Relaxed structures from a DFT study of NH3 adsorbed on 4H-SiC(0001), with one H on each top Si atom

They can include metastable forms and reference structures, such as a clean host or a free molecule. Learned potentials proposed many of the starting structures, and made any amorphous part.

A slab (C48H27NSi48), relaxed in r2SCAN+rVV10 with the first 36 atoms held:
124
Lattice="10.6518 0 0 -5.3259 9.2248 0 0 0 28" pbc="T T F"
H 0 0 5
H 5.326 0 5
H 2.663 1.537 5
H 7.989 1.537 5
H 0 3.075 5
H 5.326 3.075 5
H -2.663 4.612 5
H 2.663 4.612 5
H 0 6.15 5
H 5.326 6.15 5
H -2.663 7.687 5
H 2.663 7.687 5
C 0 0 6.098
C 5.326 0 6.098
C 2.663 1.537 6.098
C 7.989 1.537 6.098
C 0 3.075 6.098
C 5.326 3.075 6.098
C -2.663 4.612 6.098
C 2.663 4.612 6.098
C 0 6.15 6.098
C 5.326 6.15 6.098
C -2.663 7.687 6.098
C 2.663 7.687 6.098
Si 3.551 0 6.729
Si 8.877 0 6.729
Si 0.888 1.537 6.729
Si 6.213 1.537 6.729
Si -1.775 3.075 6.729
Si 3.551 3.075 6.729
Si 0.888 4.612 6.729
Si 6.213 4.612 6.729
Si -1.775 6.15 6.729
Si 3.551 6.15 6.729
Si -4.438 7.687 6.729
Si 0.888 7.687 6.729
C 3.551 0 8.617
C 8.877 0 8.617
C 0.888 1.537 8.617
C 6.214 1.537 8.617
C -1.775 3.075 8.617
C 3.551 3.075 8.617
C 0.888 4.612 8.617
C 6.214 4.612 8.617
C -1.775 6.15 8.617
C 3.551 6.15 8.617
C -4.438 7.687 8.617
C 0.888 7.687 8.617
Si 0 0 9.246
Si 5.326 0 9.246
Si 2.663 1.537 9.246
Si 7.989 1.537 9.246
Si 0 3.075 9.246
Si 5.326 3.075 9.246
Si -2.663 4.612 9.245
Si 2.663 4.612 9.246
Si 0 6.15 9.246
Si 5.326 6.15 9.246
Si -2.663 7.687 9.246
Si 2.663 7.687 9.246
C 0 0 11.129
C 5.326 0 11.13
C 2.663 1.537 11.129
C 7.989 1.537 11.129
C 0 3.075 11.129
C 5.326 3.075 11.129
C -2.663 4.612 11.129
C 2.663 4.612 11.129
C 0 6.15 11.129
C 5.326 6.15 11.129
C -2.663 7.687 11.129
C 2.663 7.687 11.13
Si 1.776 0 11.764
Si 7.102 0 11.764
Si -0.887 1.537 11.764
Si 4.438 1.537 11.764
Si 1.776 3.075 11.764
Si 7.101 3.075 11.763
Si -0.887 4.612 11.763
Si 4.438 4.612 11.764
Si -3.551 6.15 11.763
Si 1.776 6.15 11.764
Si -0.887 7.687 11.763
Si 4.439 7.687 11.764
C 1.776 0 13.657
C 7.102 0 13.657
C -0.887 1.537 13.655
C 4.439 1.537 13.656
C 1.776 3.075 13.655
C 7.102 3.075 13.655
C -0.887 4.612 13.655
C 4.438 4.612 13.657
C 1.776 6.15 13.657
C -3.551 6.15 13.655
C -0.887 7.688 13.656
C 4.439 7.687 13.656
Si 0 0 14.274
Si 5.326 0 14.273
Si 2.663 1.538 14.275
Si 7.991 1.538 14.271
Si 0.001 3.074 14.276
Si 5.326 3.075 14.273
Si -2.663 4.612 14.268
Si 2.663 4.611 14.275
Si 0 6.15 14.269
Si 5.326 6.15 14.273
Si -2.663 7.687 14.272
Si 2.663 7.687 14.273
H -0.001 0.001 15.764
H 2.663 1.538 15.765
H 7.991 1.542 15.763
H 0.002 3.073 15.765
H 5.329 3.075 15.763
H -2.665 4.614 15.76
H 2.662 4.612 15.765
H 5.328 6.149 15.763
H -0.001 6.152 15.761
H -2.661 7.684 15.763
H 2.663 7.687 15.764
H 0 9.224 15.763
H -0.836 4.875 17.672
H -1.584 3.462 17.934
N -0.83 4.053 18.265
H -1.096 4.365 19.192

A slab (C48H27NSi48), relaxed in r2SCAN+rVV10 with the first 36 atoms held:
124
Lattice="10.6518 0 0 -5.3259 9.2248 0 0 0 28" pbc="T T F"
H 0 0 5
H 5.326 0 5
H 2.663 1.537 5
H 7.989 1.537 5
H 0 3.075 5
H 5.326 3.075 5
H -2.663 4.612 5
H 2.663 4.612 5
H 0 6.15 5
H 5.326 6.15 5
H -2.663 7.687 5
H 2.663 7.687 5
C 0 0 6.098
C 5.326 0 6.098
C 2.663 1.537 6.098
C 7.989 1.537 6.098
C 0 3.075 6.098
C 5.326 3.075 6.098
C -2.663 4.612 6.098
C 2.663 4.612 6.098
C 0 6.15 6.098
C 5.326 6.15 6.098
C -2.663 7.687 6.098
C 2.663 7.687 6.098
Si 3.551 0 6.729
Si 8.877 0 6.729
Si 0.888 1.537 6.729
Si 6.213 1.537 6.729
Si -1.775 3.075 6.729
Si 3.551 3.075 6.729
Si 0.888 4.612 6.729
Si 6.213 4.612 6.729
Si -1.775 6.15 6.729
Si 3.551 6.15 6.729
Si -4.438 7.687 6.729
Si 0.888 7.687 6.729
C 3.551 0 8.617
C 8.877 0 8.617
C 0.888 1.537 8.617
C 6.214 1.537 8.617
C -1.775 3.075 8.617
C 3.551 3.075 8.617
C 0.888 4.612 8.617
C 6.214 4.612 8.617
C -1.775 6.15 8.617
C 3.551 6.15 8.617
C -4.438 7.687 8.617
C 0.888 7.687 8.617
Si 0 0 9.246
Si 5.326 0 9.246
Si 2.663 1.537 9.246
Si 7.989 1.537 9.246
Si 0 3.075 9.246
Si 5.326 3.075 9.246
Si -2.663 4.612 9.246
Si 2.663 4.612 9.246
Si 0 6.15 9.246
Si 5.326 6.15 9.246
Si -2.663 7.687 9.246
Si 2.663 7.687 9.246
C 0 0 11.129
C 5.326 0 11.13
C 2.663 1.538 11.129
C 7.989 1.537 11.13
C 0 3.075 11.13
C 5.326 3.075 11.13
C -2.663 4.612 11.129
C 2.663 4.612 11.129
C 0 6.15 11.13
C 5.326 6.15 11.129
C -2.663 7.687 11.129
C 2.663 7.687 11.129
Si 1.776 0 11.764
Si 7.101 0 11.764
Si -0.887 1.538 11.764
Si 4.438 1.537 11.765
Si 1.775 3.075 11.765
Si 7.101 3.075 11.764
Si -0.888 4.612 11.764
Si 4.438 4.612 11.763
Si 1.775 6.15 11.764
Si -3.55 6.15 11.763
Si -0.888 7.687 11.765
Si 4.438 7.687 11.763
C 1.776 0 13.656
C 7.101 0 13.657
C -0.887 1.537 13.657
C 4.438 1.537 13.657
C 1.775 3.075 13.657
C 7.101 3.075 13.657
C -0.888 4.612 13.657
C 4.438 4.612 13.655
C 1.775 6.15 13.657
C -3.551 6.15 13.655
C -0.887 7.687 13.656
C 4.438 7.687 13.655
Si 0.001 -0.001 14.269
Si 5.326 -0.001 14.275
Si 2.663 1.537 14.276
Si 7.989 1.537 14.273
Si 0 3.075 14.274
Si 5.326 3.075 14.273
Si -2.664 4.613 14.271
Si 2.663 4.612 14.273
Si 5.326 6.149 14.268
Si 0 6.151 14.274
Si -2.662 7.688 14.276
Si 2.663 7.687 14.272
H 5.327 -0.001 15.765
H 2.662 1.536 15.765
H 7.99 1.538 15.764
H -0.001 3.075 15.764
H 5.327 3.078 15.764
H 2.665 4.613 15.764
H 7.985 4.616 15.763
H 5.324 6.149 15.759
H -0.001 6.15 15.764
H -2.663 7.688 15.765
H 2.667 7.687 15.763
H 5.325 9.223 15.761
H 6.032 7.765 17.725
H 6.914 6.414 17.869
N -3.888 7.331 18.275
H 6.376 7.176 19.198

A slab (C48H27NSi48), relaxed in r2SCAN+rVV10 with the first 36 atoms held:
124
Lattice="10.6518 0 0 -5.3259 9.2248 0 0 0 28" pbc="T T F"
H 0 0 5
H 5.326 0 5
H 2.663 1.537 5
H 7.989 1.537 5
H 0 3.075 5
H 5.326 3.075 5
H -2.663 4.612 5
H 2.663 4.612 5
H 0 6.15 5
H 5.326 6.15 5
H -2.663 7.687 5
H 2.663 7.687 5
C 0 0 6.098
C 5.326 0 6.098
C 2.663 1.537 6.098
C 7.989 1.537 6.098
C 0 3.075 6.098
C 5.326 3.075 6.098
C -2.663 4.612 6.098
C 2.663 4.612 6.098
C 0 6.15 6.098
C 5.326 6.15 6.098
C -2.663 7.687 6.098
C 2.663 7.687 6.098
Si 3.551 0 6.729
Si 8.877 0 6.729
Si 0.888 1.537 6.729
Si 6.213 1.537 6.729
Si -1.775 3.075 6.729
Si 3.551 3.075 6.729
Si 0.888 4.612 6.729
Si 6.213 4.612 6.729
Si -1.775 6.15 6.729
Si 3.551 6.15 6.729
Si -4.438 7.687 6.729
Si 0.888 7.687 6.729
C 3.551 0 8.617
C 8.877 0 8.617
C 0.888 1.537 8.617
C 6.214 1.537 8.617
C -1.775 3.075 8.617
C 3.551 3.075 8.617
C 0.888 4.612 8.617
C 6.214 4.612 8.617
C -1.775 6.15 8.617
C 3.551 6.15 8.617
C -4.438 7.687 8.617
C 0.888 7.687 8.617
Si 0 0 9.246
Si 5.326 0 9.246
Si 2.663 1.537 9.246
Si 7.989 1.538 9.246
Si 0 3.075 9.246
Si 5.326 3.075 9.246
Si -2.663 4.612 9.246
Si 2.663 4.612 9.246
Si 0 6.15 9.246
Si 5.326 6.15 9.246
Si -2.663 7.687 9.246
Si 2.663 7.687 9.246
C 0 0 11.129
C 5.326 0 11.129
C 2.663 1.538 11.129
C 7.989 1.538 11.129
C 0 3.075 11.13
C 5.326 3.075 11.129
C -2.663 4.612 11.129
C 2.663 4.612 11.129
C 0 6.15 11.129
C 5.326 6.15 11.129
C -2.663 7.687 11.129
C 2.663 7.687 11.129
Si 1.775 0 11.763
Si 7.102 0 11.763
Si -0.887 1.537 11.764
Si 4.439 1.538 11.763
Si 1.776 3.075 11.764
Si 7.102 3.075 11.764
Si -0.888 4.612 11.764
Si 4.439 4.612 11.764
Si -3.55 6.15 11.764
Si 1.776 6.15 11.763
Si -0.888 7.687 11.763
Si 4.439 7.687 11.764
C 1.775 0 13.655
C 7.102 0 13.656
C -0.888 1.538 13.656
C 4.439 1.538 13.656
C 1.776 3.075 13.657
C 7.102 3.075 13.657
C -0.888 4.612 13.656
C 4.439 4.612 13.656
C -3.551 6.15 13.656
C 1.776 6.15 13.655
C -0.888 7.687 13.655
C 4.438 7.687 13.657
Si 0 0 14.273
Si 5.326 0 14.269
Si 2.663 1.536 14.271
Si 7.989 1.538 14.273
Si 0 3.075 14.273
Si 5.326 3.075 14.273
Si -2.663 4.613 14.276
Si 2.664 4.612 14.273
Si 0 6.15 14.269
Si 5.327 6.15 14.275
Si -2.664 7.687 14.275
Si 2.663 7.687 14.272
H 0.002 0.001 15.764
H 5.327 0 15.761
H 2.665 1.534 15.762
H 7.988 1.536 15.764
H 0 3.075 15.764
H 5.325 3.073 15.763
H -2.662 4.614 15.766
H 2.663 4.613 15.763
H 0.003 6.148 15.76
H 5.326 6.15 15.765
H -2.665 7.688 15.763
H 2.659 7.687 15.763
H -0.678 7.511 17.613
H -1.715 8.682 18.034
N -1.404 7.749 18.28
H -0.949 7.827 19.182

A slab (C48H27NSi48), relaxed in r2SCAN+rVV10 with the first 36 atoms held:
124
Lattice="10.6518 0 0 -5.3259 9.2248 0 0 0 28" pbc="T T F"
H 0 0 5
H 5.326 0 5
H 2.663 1.537 5
H 7.989 1.537 5
H 0 3.075 5
H 5.326 3.075 5
H -2.663 4.612 5
H 2.663 4.612 5
H 0 6.15 5
H 5.326 6.15 5
H -2.663 7.687 5
H 2.663 7.687 5
C 0 0 6.098
C 5.326 0 6.098
C 2.663 1.537 6.098
C 7.989 1.537 6.098
C 0 3.075 6.098
C 5.326 3.075 6.098
C -2.663 4.612 6.098
C 2.663 4.612 6.098
C 0 6.15 6.098
C 5.326 6.15 6.098
C -2.663 7.687 6.098
C 2.663 7.687 6.098
Si 3.551 0 6.729
Si 8.877 0 6.729
Si 0.888 1.537 6.729
Si 6.213 1.537 6.729
Si -1.775 3.075 6.729
Si 3.551 3.075 6.729
Si 0.888 4.612 6.729
Si 6.213 4.612 6.729
Si -1.775 6.15 6.729
Si 3.551 6.15 6.729
Si -4.438 7.687 6.729
Si 0.888 7.687 6.729
C 3.551 0 8.617
C 8.877 0 8.617
C 0.888 1.537 8.617
C 6.214 1.537 8.617
C -1.775 3.075 8.617
C 3.551 3.075 8.617
C 0.888 4.612 8.617
C 6.214 4.612 8.617
C -1.775 6.15 8.617
C 3.551 6.15 8.617
C -4.438 7.687 8.617
C 0.888 7.687 8.617
Si 0 0 9.246
Si 5.326 0 9.246
Si 2.663 1.537 9.246
Si 7.989 1.537 9.246
Si 0 3.075 9.246
Si 5.326 3.075 9.246
Si -2.663 4.612 9.246
Si 2.663 4.612 9.246
Si 0 6.15 9.246
Si 5.326 6.15 9.246
Si -2.663 7.687 9.246
Si 2.663 7.687 9.246
C 0 0 11.13
C 5.326 0 11.129
C 2.663 1.537 11.129
C 7.989 1.537 11.129
C 0 3.075 11.129
C 5.326 3.075 11.129
C -2.663 4.612 11.129
C 2.663 4.612 11.129
C 0 6.149 11.129
C 5.326 6.15 11.129
C -2.663 7.687 11.129
C 2.663 7.687 11.13
Si 1.775 0 11.764
Si 7.102 0 11.764
Si -0.887 1.537 11.765
Si 4.438 1.537 11.764
Si 1.775 3.075 11.764
Si 7.102 3.074 11.764
Si -0.887 4.612 11.764
Si 4.438 4.612 11.764
Si -3.551 6.15 11.762
Si 1.776 6.15 11.763
Si -0.887 7.687 11.763
Si 4.439 7.687 11.764
C 1.776 0 13.657
C 7.102 0 13.657
C -0.887 1.537 13.656
C 4.439 1.537 13.656
C 1.776 3.075 13.655
C 7.102 3.075 13.656
C -0.887 4.612 13.657
C 4.438 4.612 13.656
C 1.776 6.149 13.656
C -3.551 6.15 13.654
C -0.888 7.687 13.656
C 4.438 7.687 13.656
Si 0 0.001 14.275
Si 5.327 0 14.272
Si 2.663 1.538 14.273
Si 7.99 1.538 14.276
Si 0.001 3.073 14.28
Si 5.327 3.075 14.272
Si -2.663 4.613 14.269
Si 2.663 4.611 14.273
Si 0 6.149 14.268
Si 5.326 6.15 14.271
Si -2.663 7.687 14.271
Si 2.663 7.688 14.273
H 2.664 1.538 15.764
H 7.989 1.539 15.766
H 0.002 3.075 15.767
H 5.327 3.075 15.763
H 2.662 4.612 15.763
H 7.982 4.618 15.759
H 5.329 6.149 15.762
H 0 6.154 15.76
H -2.661 7.682 15.762
H 2.662 7.686 15.763
H -5.326 9.223 15.764
H -0.001 9.223 15.763
H -0.901 4.942 17.665
N -1.226 4.177 18.246
H -2.237 4.251 18.27
H -0.9 4.37 19.186
